Relaxed surfaces of InCuSe2 (Pna21)

Miller indices refer to the conventional cell with roughly a = 7.1 Å, b = 8.2 Å, c = 6.7 Å. A slab's termination, or an adsorbate's site, needn't be the most stable one. Unless it was free, the lattice is the bulk crystal's, which may come from another functional.

A (011) slab (8 Cu, 8 In and 16 Se atoms), relaxed in r2SCAN+rVV10 with the first 14 atoms held:
32
Lattice="7.0646 0 0 0 10.5684 0 0 0 24.2098" pbc="T T F"
Se 4.042 4.056 10.398
Se 6.555 9.341 10.398
In 6.469 3.361 11.055
In 4.128 8.645 11.055
Se 2.878 0.221 11.851
Se 0.654 5.505 11.851
Cu 2.931 4.918 12.359
Cu 0.602 10.202 12.359
Se 6.411 1.595 12.985
Se 4.186 6.879 12.985
Cu 4.134 1.208 13.658
Cu 6.463 6.492 13.658
Se 3.022 3.296 14.133
Se 0.51 8.581 14.133
Se 4.071 0.975 7.429
Se 6.526 6.259 7.429
Cu 7.039 4.197 8.164
Cu 3.558 9.481 8.164
Cu 5.807 0.288 8.791
Cu 4.79 5.572 8.791
Se 0.445 2.13 8.976
Se 3.088 7.415 8.976
In 3 1.722 9.649
In 0.532 7.007 9.649
In 0.564 2.856 14.993
In 2.968 8.14 14.993
In 4.234 4.906 15.708
Se 6.742 5.186 15.691
In 6.363 10.19 15.708
Se 3.855 10.47 15.691
Se 0.582 1.304 17.029
Se 2.95 6.588 17.029

A (110) slab (8 Cu, 8 In and 16 Se atoms), relaxed in r2SCAN+rVV10 with the first 13 atoms held:
32
Lattice="6.7281 0 0 0 10.7857 0 0 0 24.2561" pbc="T T F"
Se 5.978 2.567 10.308
In 3.365 2.706 10.265
In 0.001 8.879 11.165
Se 2.614 8.816 11.296
Cu 3.379 6.55 11.599
Se 5.78 6.518 11.748
Se 2.416 1.793 12.519
Cu 0.015 1.945 12.508
Cu 3.379 10.406 12.932
Se 5.78 10.557 12.921
Se 2.416 5.833 13.692
Cu 0.015 5.801 13.841
Se 5.978 3.535 14.144
Se 2.319 8.024 7.089
Se 5.737 5.661 7.444
Cu 0.119 7.653 7.811
Cu 3.602 6.365 8.032
Se 2.486 1.271 8.309
In 3.24 9.62 8.844
Se 5.927 9.631 8.796
Cu 0.326 0.88 9.065
In 6.681 5.056 9.718
Se 2.602 5.157 9.839
In 3.355 3.476 14.244
In 6.661 9.439 15.12
Se 2.562 9.694 15.095
In 3.42 7.237 15.707
Se 6.073 7.034 15.793
In 0.272 2.172 16.027
Cu 3.594 0.652 16.248
Se 2.662 2.769 16.675
Se 5.769 0.226 17.062

A (120) slab (12 Cu, 12 In and 24 Se atoms), relaxed in r2SCAN+rVV10:
48
Lattice="6.7281 0 0 0 16.3113 0 0 0 22.8681" pbc="T T F"
Se 2.74 6.079 7.103
Se 2.509 9.997 7.133
Se 2.52 14.198 7.084
Se 2.517 2.081 7.314
In 0.406 6.137 7.898
Cu 0.378 14.092 7.944
Cu 0.36 10.045 7.964
Cu 3.148 4.147 8.411
Cu 3.188 8.079 8.363
Se 5.677 8.217 8.425
In 3.263 12.056 8.38
Se 5.943 12.103 8.355
Se 5.894 16.049 8.443
In 3.281 16.21 8.498
In 0.309 2.054 8.57
Se 5.58 4.16 8.569
Cu 6.705 0.1 10.7
Se 2.35 4.074 10.698
Se 2.573 8.268 10.732
Cu 6.647 4.095 10.777
In 6.681 12.256 10.842
In 6.674 8.171 10.861
Se 2.566 12.23 10.961
Se 2.375 16.148 10.955
Se 5.93 2.056 11.907
Se 5.739 14.45 11.913
In 3.317 2.03 12.026
In 3.31 6.116 12.007
Se 5.937 6.019 12.136
Cu 3.282 10.192 12.091
Se 5.714 10.212 12.17
Cu 3.341 14.186 12.168
Se 2.216 10.127 14.299
In 3.673 12.233 14.298
Se 2.313 6.07 14.443
In 6.645 14.388 14.37
Se 2.53 14.549 14.425
Se 2.579 2.183 14.513
In 6.627 2.23 14.488
Cu 6.552 6.207 14.505
Cu 6.512 10.14 14.457
Cu 3.742 0.195 14.924
Cu 3.724 4.242 14.904
In 3.77 8.15 14.97
Se 5.881 12.205 15.554
Se 5.873 4.29 15.735
Se 5.884 0.088 15.784
Se 6.104 8.208 15.766

A (010) slab (8 Cu, 8 In and 16 Se atoms), relaxed in r2SCAN+rVV10:
32
Lattice="6.7281 0 0 0 7.0646 0 0 0 28.8592" pbc="T T F"
Se 5.767 6.716 7.071
Se 2.541 4.16 7.199
Cu 3.657 6.124 7.824
In 0.164 4.705 8.022
Cu 6.667 0.373 9.153
Se 2.38 0.511 9.214
In 3.348 2.949 9.332
Se 5.949 2.757 9.451
Se 5.948 6.406 11.238
Cu 6.708 4.104 11.302
In 3.329 6.459 11.369
Se 2.387 4.032 11.51
Se 5.771 3.031 13.288
In 6.715 0.601 13.4
Cu 3.374 2.923 13.418
Se 2.602 0.648 13.534
Se 2.602 4.18 15.325
Cu 3.374 6.455 15.441
In 6.715 4.133 15.459
Se 5.771 6.563 15.571
Se 2.387 0.5 17.349
In 3.329 2.927 17.49
Cu 6.708 0.571 17.557
Se 5.948 2.873 17.621
Se 5.949 6.29 19.408
In 3.348 6.481 19.527
Se 2.38 4.043 19.645
Cu 6.667 3.905 19.707
In 0.164 1.172 20.837
Cu 3.657 2.592 21.035
Se 2.541 0.627 21.66
Se 5.767 3.183 21.788

A (210) slab (16 Cu, 16 In and 32 Se atoms), relaxed in r2SCAN+rVV10 with the first 24 atoms held:
64
Lattice="6.7281 0 0 0 17.7651 0 0 0 26.8833" pbc="T T F"
Se 5.978 13.889 11.119
In 3.365 13.79 11.226
Se 2.416 16.216 11.379
Cu 0.015 16.141 11.511
Cu 3.379 3.041 12.028
Se 5.78 3.189 12.064
Se 2.416 5.239 12.287
Cu 0.015 5.387 12.323
Cu 3.379 10.052 12.839
Se 5.78 9.977 12.972
In 0.001 12.403 13.125
Se 2.614 12.304 13.231
Se 5.978 16.928 13.652
In 3.365 17.073 13.652
In 0.001 1.642 13.939
Se 2.614 1.788 13.94
Se 5.978 6.411 14.36
In 3.365 6.312 14.467
Se 2.416 8.739 14.62
Cu 0.015 8.664 14.752
Cu 3.379 13.329 15.269
Se 5.78 13.477 15.305
Se 2.416 15.526 15.528
Cu 0.015 15.674 15.564
Se 6.028 14.096 7.075
Se 2.696 16.941 7.161
In 0.029 16.644 7.291
In 3.675 14.692 7.819
Se 5.969 3.489 7.889
Se 2.389 5.906 8.216
Se 5.889 10.605 8.496
In 3.582 3.744 8.759
Cu 0.197 5.384 8.901
Se 2.362 12.803 9.001
Cu 6.573 12.804 9.04
Cu 3.748 10.905 9.301
Cu 3.398 17.273 9.427
Se 5.803 17.377 9.694
In 6.706 2.039 9.93
Se 2.59 1.799 10.06
Se 5.928 6.773 10.493
In 3.311 6.913 10.475
In 6.637 9.335 10.565
Se 2.567 9.379 10.68
Se 5.712 2.54 16.139
Cu 3.244 2.449 16.18
Se 2.576 4.794 16.433
In 6.663 4.995 16.48
Se 5.94 9.368 16.896
In 3.293 9.412 17.013
In 6.685 11.821 17.141
Se 2.571 11.957 17.077
Cu 0.448 1.162 17.341
Se 5.94 16.885 17.523
In 3.275 16.841 17.676
Cu 3.453 6.338 18.019
Se 2.556 1.44 18.197
Cu 0.218 7.686 18.265
Se 5.659 5.822 18.662
Cu 3.592 13.329 18.668
In 0.236 14.978 18.853
Se 2.375 8.139 19.002
Se 5.767 12.802 19.387
Se 2.633 15.219 19.653

A (102) slab (16 Cu, 16 In and 32 Se atoms), relaxed in r2SCAN+rVV10 with the first 24 atoms held:
64
Lattice="8.15 0 0 0 15.6494 0 0 0 26.1679" pbc="T T F"
In 1.014 2.355 11.102
Cu 5.092 2.356 11.117
Se 0.896 15.405 11.287
Se 5.222 15.621 11.405
Se 7.254 6.66 11.726
Se 2.928 6.615 11.967
Cu 1.017 8.078 12.118
In 5.089 8.066 12.108
In 3.061 14.816 12.62
Cu 7.133 14.816 12.635
Se 3.179 12.216 12.806
Se 7.003 12.432 12.923
Se 4.971 3.471 13.245
Se 1.147 3.426 13.486
Cu 3.058 4.888 13.637
In 7.136 4.877 13.627
In 1.014 11.626 14.139
Cu 5.092 11.627 14.154
Se 0.896 9.027 14.325
Se 5.222 9.242 14.442
Se 7.254 0.282 14.763
Se 2.928 0.237 15.004
In 5.089 1.688 15.145
Cu 1.017 1.699 15.155
Se 1.222 0.448 7.167
Se 4.995 0.514 7.164
In 7.23 1.426 8.002
Cu 3.069 1.484 8.096
Se 0.958 5.98 8.088
Se 5.209 6.129 8.055
Se 7.233 13.083 8.624
In 8.012 8.254 8.67
Se 2.849 12.945 8.747
Cu 5.408 8.203 8.923
In 4.954 14.316 9.049
Cu 1.028 14.512 8.965
Cu 7.109 5.638 9.487
In 3.111 5.675 9.482
Se 3.184 3.028 9.842
Se 7.002 3.189 9.904
Se 4.975 9.985 10.293
Se 1.167 9.795 10.458
Cu 2.949 11.434 10.517
In 7.25 11.389 10.532
In 3.048 8.308 15.637
Cu 7.119 8.51 15.816
Se 2.743 5.779 15.862
Se 7.016 6.045 15.938
Se 4.945 12.7 16.25
Cu 4.913 5.204 16.338
Se 1.157 12.834 16.57
In 7.044 14.161 16.676
Cu 3.14 14.248 16.843
Se 0.705 2.624 17.432
Se 5.017 2.999 17.431
In 5.353 10.444 17.473
Cu 1.102 10.679 17.485
In 2.916 1.514 17.968
Cu 6.855 1.602 18.021
In 0.806 5.701 18.048
Se 3.052 9.431 18.002
Se 7.48 9.295 18.083
Se 3.824 14.968 19.013
Se 6.288 15.258 18.998

A (100) slab (8 Cu, 8 In and 16 Se atoms), relaxed in r2SCAN+rVV10:
32
Lattice="6.7281 0 0 0 8.15 0 0 0 26.2446" pbc="T T F"
Se 5.934 7.288 6.964
Se 5.962 2.988 7.173
Cu 3.82 7.419 7.852
In 3.622 3.159 8.106
In 6.618 5.255 8.315
Cu 6.507 0.945 8.367
Se 2.297 0.963 8.402
Se 2.546 5.456 8.389
Cu 3.359 4.952 10.605
Se 5.933 1.058 10.713
In 3.319 0.833 10.832
Se 5.777 4.913 10.808
Se 2.401 3.078 11.832
Cu 6.722 2.987 11.92
In 6.69 7.058 11.97
Se 2.581 6.826 12.051
Se 5.945 2.751 14.194
In 3.326 2.983 14.274
Cu 3.358 7.062 14.325
Se 5.765 7.153 14.413
Se 2.412 0.838 15.436
In 6.683 4.908 15.413
Se 2.569 5.133 15.532
Cu 6.723 0.877 15.64
Se 5.661 5.038 17.843
In 3.254 1.18 17.93
Se 5.91 1.381 17.856
Cu 3.143 5.02 17.878
In 0.258 7.234 18.138
Cu 0.456 3.344 18.393
Se 2.598 7.063 19.071
Se 2.57 3.213 19.281

A (201) slab (16 Cu, 16 In and 32 Se atoms), relaxed in r2SCAN+rVV10 with the first 24 atoms held:
64
Lattice="8.15 0 0 0 15.198 0 0 0 26.3525" pbc="T T F"
Se 4.971 4.575 10.835
Se 7.254 12.174 10.835
Se 1.147 4.684 11.054
Se 2.928 12.283 11.054
Se 0.896 0.429 11.496
Se 5.222 0.671 11.46
Se 3.179 8.028 11.496
Se 7.003 8.27 11.46
In 3.061 0.756 12.916
Cu 7.133 0.765 12.927
In 1.014 8.355 12.916
Cu 5.092 8.364 12.927
Cu 1.017 4.303 13.426
In 5.089 4.288 13.425
Cu 3.058 11.902 13.426
In 7.136 11.887 13.425
Se 7.254 2.933 13.962
Se 4.971 10.532 13.962
Se 2.928 3.042 14.182
Se 1.147 10.641 14.182
Se 0.896 6.386 14.623
Se 5.222 6.628 14.588
Se 3.179 13.985 14.623
Se 7.003 14.227 14.588
Se 7.096 6.137 7.72
Se 5.129 13.736 7.72
Se 2.692 6.126 7.803
Se 1.383 13.725 7.803
In 4.85 7.406 7.985
Cu 0.829 7.554 8.024
In 7.375 15.005 7.985
Cu 3.246 15.153 8.024
Se 3.219 2.25 8.23
Se 0.856 9.849 8.23
Se 7.079 2.307 8.326
Se 5.146 9.906 8.326
In 1.149 2.406 9.72
Cu 5.069 2.378 9.715
In 2.926 10.005 9.72
Cu 7.156 9.977 9.715
Cu 3.062 5.999 10.15
Cu 1.013 13.598 10.15
In 7.163 5.904 10.299
In 5.062 13.503 10.299
In 3.078 6.62 16.076
Cu 7.143 6.712 16.109
In 0.997 14.219 16.076
Cu 5.082 14.311 16.109
Cu 2.977 2.556 16.581
In 7.2 2.567 16.555
Cu 1.098 10.155 16.581
In 5.025 10.166 16.555
Se 4.96 1.311 17.222
Se 7.265 8.91 17.222
Se 1.122 1.26 17.404
Se 2.953 8.859 17.404
Cu 4.812 3.852 17.628
Cu 7.413 11.451 17.628
Se 2.651 4.701 17.74
Se 6.899 4.897 17.697
Se 1.424 12.3 17.74
Se 5.326 12.496 17.697
In 0.633 6.671 19.025
In 3.442 14.27 19.025

A (102) slab (16 Cu, 16 In and 32 Se atoms), relaxed in r2SCAN+rVV10 with the first 24 atoms held:
64
Lattice="8.15 0 0 0 15.6494 0 0 0 25.9868" pbc="T T F"
Se 4.971 9.849 10.832
Se 1.147 9.805 11.073
Cu 3.058 11.267 11.224
In 7.136 11.256 11.214
In 1.014 2.355 11.726
Cu 5.092 2.356 11.741
Se 0.896 15.405 11.912
Se 5.222 15.621 12.029
Se 7.254 6.66 12.35
Se 2.928 6.615 12.591
Cu 1.017 8.078 12.742
In 5.089 8.066 12.732
In 3.061 14.816 13.245
Cu 7.133 14.816 13.259
Se 3.179 12.216 13.43
Se 7.003 12.432 13.548
Se 4.971 3.471 13.869
Se 1.147 3.426 14.11
Cu 3.058 4.888 14.261
In 7.136 4.877 14.251
In 1.014 11.626 14.763
Cu 5.092 11.627 14.778
Se 0.896 9.027 14.949
Se 5.222 9.242 15.066
Se 3.177 9.079 7.343
Se 6.959 9.34 7.291
In 4.2 11.46 7.605
Se 1.158 0.493 7.674
Se 4.951 0.565 7.761
Cu 6.798 11.451 8.049
In 7.206 1.48 8.61
Cu 5.13 8.507 8.647
In 0.944 8.718 8.641
Cu 2.979 1.478 8.709
Se 0.88 6.11 8.815
Se 5.221 6.164 8.805
Se 7.219 13.215 9.436
Se 2.829 12.947 9.516
Cu 1.123 14.719 9.58
In 4.89 14.473 9.69
In 3.09 5.673 10.085
Cu 7.099 5.69 10.147
Se 3.167 3.012 10.473
Se 7.003 3.209 10.535
Se 7.336 0.107 15.403
Se 2.95 0.368 15.674
In 5.291 1.596 15.688
Cu 0.859 1.774 15.914
In 3.039 8.405 16.31
Se 7.224 6.211 16.529
Cu 7.153 8.843 16.48
Se 3.342 5.719 16.554
Cu 3.152 13.858 16.645
Se 5.251 12.882 16.868
In 1.059 4.612 17.071
Cu 5.44 4.822 17.142
Se 1.153 12.727 17.099
In 7.317 14.576 18.046
Se 0.166 2.428 18.146
Se 5.887 2.759 18.06
Cu 1.074 10.62 18.113
In 5.302 10.663 18.099
Se 3.074 9.439 18.67
Se 7.365 9.373 18.775

A (112) slab (16 Cu, 16 In and 32 Se atoms), relaxed in r2SCAN+rVV10 with the first 24 atoms held:
64
Lattice="10.7857 0 0 -1.5311 12.6196 0 0 0 25.4235" pbc="T T F"
Cu 3.454 0.389 10.91
Se 4.098 5.198 10.952
In -0.376 6.324 11.13
Se 0.53 11.073 11.226
In 8.864 11.872 11.61
Se 0.439 3.927 11.753
In 6.549 5.2 11.838
Se 7.364 9.749 11.826
Se 7.461 2.787 12.236
In 5.003 10.749 12.318
Se 3.325 8.756 12.451
Cu 2.705 4.079 12.561
Se 3.422 1.794 12.862
Cu 1.151 9.619 13.046
Cu 9.635 2.951 13.272
Se -0.439 7.828 13.271
Se 10.256 0.682 13.798
Cu 8.081 8.492 13.757
In 5.782 1.808 13.976
Se 6.688 6.557 14.072
In 4.237 7.356 14.456
Se 5.066 12.03 14.599
In 1.922 0.684 14.685
Se 2.736 5.233 14.672
Se 1.921 10.873 7.17
Se 10.264 4.048 7.361
Se 8.752 9.463 7.775
Se 6.712 2.945 8.081
Cu 0.437 5.833 8.303
Cu 8.329 4.551 8.643
Se 5.213 8.279 8.668
In 3.855 10.355 8.651
Cu 8.3 11.471 8.655
In 0.255 9.85 8.816
Se 2.68 1.54 8.912
In 0.441 2.765 9.347
In 4.536 3.244 9.26
Se 1.347 7.481 9.545
Cu 7.337 8.869 9.583
Se 9.432 0.796 9.746
Cu 7.14 1.721 10.061
Se 8.028 6.398 10.092
Cu 3.688 7.599 10.323
Se 4.207 12.314 10.422
In 0.346 6.12 15.124
Se 1.46 10.939 15.073
Se 9.263 4.31 15.249
Cu 7.311 12.442 15.541
Se 7.899 9.938 15.784
In -0.398 9.474 15.991
Cu 3.332 3.437 16.085
Cu 7.142 5.401 16.123
Se 5.697 3.264 16.17
Cu 3.57 11.419 16.351
In 10.201 2.379 16.609
Se 4.375 8.955 16.56
Se 1.898 1.864 17.03
Cu 2.415 8.023 17.133
In 6.764 7.996 17.162
Se 0.262 7.436 17.428
In 6.233 1.127 17.573
Se 8.778 0.638 17.808
Se 7.388 5.991 18.381
Se 3.073 12.176 18.497

A (011) slab (8 Cu, 8 In and 16 Se atoms), relaxed in r2SCAN+rVV10 with the first 14 atoms held:
32
Lattice="7.0646 0 0 0 10.5684 0 0 0 24.2421" pbc="T T F"
Se 2.878 0.221 10.077
Se 0.654 5.505 10.077
Cu 2.931 4.918 10.585
Cu 0.602 10.202 10.585
Se 6.411 1.595 11.211
Se 4.186 6.879 11.211
Cu 4.134 1.208 11.884
Cu 6.463 6.492 11.884
Se 3.022 3.296 12.359
Se 0.51 8.581 12.359
In 0.596 2.783 13.166
In 2.937 8.067 13.166
Se 6.555 5.057 13.812
Se 4.042 10.341 13.812
Se 0.505 2.424 7.135
Se 3.028 7.708 7.135
In 2.635 2.162 8.41
In 0.897 7.446 8.41
Se 4.085 4.232 8.524
Se 6.512 9.516 8.524
In 6.404 3.345 9.219
In 4.193 8.629 9.219
In 4.115 4.292 14.548
In 6.482 9.576 14.548
Se 0.738 1.199 15.239
Se 2.794 6.484 15.239
Cu 3.281 1.231 15.445
Cu 0.251 6.515 15.445
Cu 5.821 2.023 16.006
Cu 4.776 7.307 16.006
Se 3.943 2.991 16.773
Se 6.654 8.275 16.773

A (113) slab (20 Cu, 20 In and 40 Se atoms), relaxed in r2SCAN+rVV10 with the first 31 atoms held:
80
Lattice="10.7857 0 0 3.0962 17.3706 0 0 0 24.5902" pbc="T T F"
In 4.251 9.858 10.339
Se 5.066 7.392 10.56
Se 8.816 15.913 10.629
Cu 7.309 0.346 10.701
Se 1.303 6.188 10.851
In 11.176 8.634 10.853
Se 5.157 14.527 11.211
Cu 6.55 16.488 11.217
Se 8.049 5.106 11.305
Cu 7.332 7.409 11.383
Se 11.991 13.123 11.586
In 13.491 15.253 11.722
Cu 3.476 6.18 11.899
Se 4.098 3.856 12.046
Se 7.952 12.041 12.041
In 9.631 14.028 12.236
In 10.41 4.937 12.407
Se 11.224 2.47 12.628
Se 4.189 10.991 12.697
Cu 5.778 12.795 12.769
Se 7.461 1.267 12.918
In 6.549 3.712 12.921
Se 11.315 9.606 13.279
Cu 12.708 11.567 13.285
Se 3.422 0.185 13.373
Cu 2.705 2.487 13.451
Se 7.364 8.202 13.654
In 8.864 10.331 13.789
Cu 9.635 1.259 13.967
Se 3.325 7.12 14.108
Se 13.352 16.305 14.113
Se 6.552 14.702 7.146
Se 7.388 5.576 7.246
Se 2.598 13.364 7.628
Se 3.216 4.523 7.911
In 9.73 6.745 8.085
Se 10.208 3.402 8.273
Se 9.829 12.083 8.325
In 5.211 6.081 8.352
Cu 6.079 16.507 8.383
Cu 13.049 15.31 8.65
In 8.567 14.189 8.657
Cu 0.996 5.062 8.788
Se 5.965 11.02 8.806
In 4.882 13.388 8.779
Se 6.709 1.976 9.022
Cu 7.968 4.01 8.999
Se 1.924 9.92 9.231
Cu 12.014 12.266 9.283
In 4.396 2.818 9.533
Se 2.663 0.871 9.759
Cu 8.196 11.094 9.752
Se 8.762 8.686 9.936
In 11.024 1.794 10.035
Se 12.575 17.027 10.023
In 5.028 9.107 14.378
In 5.752 0.108 14.582
Se 9.632 14.934 14.694
Se 10.497 6.011 14.817
Cu 8.179 6.314 14.762
Cu 11.928 14.685 14.929
Se 5.99 13.834 14.974
Cu 12.007 8.155 15.061
In 4.148 4.998 15.21
In 5.004 16.327 15.163
Se 6.71 4.614 15.432
Cu 8.22 13.232 15.476
Se 12.613 12.564 15.577
In 10.955 3.614 15.72
Se 2.721 3.022 15.935
In 4.326 12.164 15.921
Cu 7.233 2.468 16.269
Se 8.766 11.13 16.275
Se 9.444 1.77 16.381
In 11.261 10.507 16.556
Se 5.179 9.987 16.768
Se 5.786 0.831 17.029
Cu 3.477 0.964 17
Se 12.154 8.395 17.379
Se 4.771 17.088 17.534
